Relaxed structures: La on InP(001)

The contact is strained to fit the semiconductor's face, in one or more orientations, and the learned potential PET-MAD chose the terminations. DFT then relaxed each cell, with the semiconductor's middle held.

A periodic cell with two interfaces (In32La29P37), relaxed in r2SCAN:
98
Lattice="8.349 0 0 0 8.349 0 2.2647 2.592 38.3675" pbc="T T T"
P 0 2.087 0
P 4.175 2.087 0
P 0 6.262 0
P 4.175 6.262 0
In 2.087 2.087 1.476
In 6.262 2.087 1.476
In 2.087 6.262 1.476
In 6.262 6.262 1.476
P 2.087 4.174 2.952
P 6.262 4.174 2.952
P 2.087 8.349 2.952
P 6.262 8.349 2.952
In 4.175 4.175 4.428
In 8.349 4.175 4.428
In 4.175 8.349 4.428
In 8.349 8.349 4.428
P 4.145 2.093 5.896
P 8.363 2.092 5.903
P 4.154 6.249 5.926
P 8.36 6.252 5.906
In 6.245 2.049 7.326
In 2.083 2.098 7.412
In 6.276 6.215 7.367
In 2.059 6.252 7.446
P 6.256 8.299 8.984
P 6.257 4.153 9.12
P 2.143 8.404 9.087
P 2.076 4.028 9.301
La 8.274 1.892 10.042
La 4.229 2.057 10.105
La 4.118 6.225 10.055
La 8.402 6.43 10.232
In 6.511 4.216 11.96
La 1.451 3.582 12.262
P 8.516 8.417 12.617
In 5.949 7.232 12.653
In 2.304 6.736 12.949
In 3.853 9.185 13.069
La 3.913 3.995 14.004
La 6.874 1.841 14.361
La 7.993 5.952 14.88
P 1.055 3.413 15.156
La 1.745 9.084 15.566
La 4.539 7.184 15.855
P 5.801 4.318 16.222
P 7.244 8.475 16.891
La 2.891 4.516 17.244
La 4.819 1.842 17.746
La 8.136 3.06 17.855
La 1.288 7.531 18.396
La 6.491 5.953 18.606
La 3.828 6.831 19.976
La 7.15 8.964 20.207
La 2.225 2.4 20.389
La 5.393 3.738 21.243
P 1.553 8.115 21.285
P 6.192 6.647 21.725
La 8.91 5.563 22.046
P 8.147 2.715 22.064
La 4.025 8.544 22.928
La 8.32 8.568 23.9
La 2.317 3.238 24.096
La 6.269 2.81 24.481
La 5.432 5.981 24.538
In 2.401 6.549 24.972
In 8.335 5.108 25.468
P 5.695 8.592 25.491
P 4.275 3.814 26.223
In 8.74 2.335 26.611
In 8.994 7.441 27.028
La 3.396 9.287 27.064
La 6.424 4.593 28.182
La 2.394 4.74 28.182
La 6.555 8.902 28.383
P 4.361 6.854 29.224
P 8.545 2.64 29.336
P 4.418 2.652 29.433
P 8.439 6.645 29.457
In 2.277 6.859 30.91
In 2.285 2.556 30.952
In 6.292 6.736 31.004
In 6.449 2.642 31.066
P 2.272 4.71 32.415
P 6.434 4.706 32.511
P 6.444 8.847 32.454
P 2.267 8.863 32.467
In 4.352 4.679 33.94
In 8.526 4.679 33.94
In 4.352 8.854 33.94
In 8.526 8.854 33.94
P 4.352 2.592 35.416
P 8.526 2.592 35.416
P 4.352 6.767 35.416
P 8.526 6.767 35.416
In 2.265 2.592 36.892
In 6.439 2.592 36.892
In 2.265 6.767 36.892
In 6.439 6.767 36.892
